Trigonal Na4ZnSb2 from first principles

This crystal was modelled from K4ZnSb2 (R-3m; itself a constructed crystal) by replacing K by Na.

Method
The geometry is from r2SCAN (VASP, 450 eV cutoff) under symmetry constraints. Values from the hybrid HSE06 (VASP) follow a separate relaxation.

Computing times, on virtual CPUs of a shared Intel Xeon server
Method | k-points | One run
r2SCAN (VASP) | 6×6×6 | 4.3 min on 2 CPUs
rMGGAC (VASP) | 6×6×6 | 13 min on 2 CPUs
DD-RSH-CAM (VASP) | 4×4×4 | 5.8 min on 8 CPUs
HSE06 (VASP) | 3×3×3 | 2.5 min on 8 CPUs
One run is the wall time to compute the 7-atom cell from scratch, at fixed geometry with those k-points, plus any analysis of its bands, orbitals and charges, which differs between methods. One run of DD-RSH-CAM (VASP) leaves out the run for its permittivity. Semilocal runs correct the energies, forces and stresses of HSE06 (VASP) for a coarse k-mesh, and a single run's time leaves them out.

Spin-orbit coupling is left out of the properties listed below, though the crystal holds Sb. For the thermal conductivity, force constants were fitted to randomly displaced supercells, with k-meshes of their own, for the phonons' Boltzmann equation with three-phonon, four-phonon and isotope scattering. The crystal is perfect, ordered and at its 0 K volume, and conduction and scattering by electrons are left out. With r2SCAN or PBEsol, half of about 90 measured crystals came within a fifth and nine in ten within a factor of 2, not counting the softest and most anharmonic, for which no value is given. Heat that tunnels between modes is added, by Wigner's formula. Where no program gave Born charges under r2SCAN, PBEsol's were used, which in eleven tests changed a value by up to 4%. A learned potential lacks long-range dipole forces, and is typically 10 to 25% from DFT. The HSE06 k-mesh is coarse, which can put its gap about 0.05 eV off.

Properties
Band gap (eV): r2SCAN gives 1.20, HSE06 gives 1.32
Formation energy (eV/atom): r2SCAN gives −0.477, HSE06 gives −0.427
Volume per atom (Å³): r2SCAN gives 32.08, HSE06 gives 32.64
Mean lattice thermal conductivity at 300 K (W/(m K)): r2SCAN gives 1.565

In r2SCAN the gap is indirect; the valence edge is mainly Sb p; the conduction edge is mainly Sb s and Na s. PBEsol in the program VASP disagrees on the band gap, giving 0.70 eV. The machine-learned potential PET-OMAD-S disagrees on the mean lattice thermal conductivity at 300 K, giving 1.007 W/(m K).

Stability
At 0 K, PBEsol in the program VASP finds a vibration that is very soft or unstable.

Structure
The crystal is trigonal, R-3m (No. 166, hexagonal axes), with a = 5.370 Å, c = 26.972 Å. Its sites are Na 6c (0, 0, 0.2094), 6c (0, 0, 0.3956); Zn 3a (0, 0, 0); Sb 6c (0, 0, 0.0916).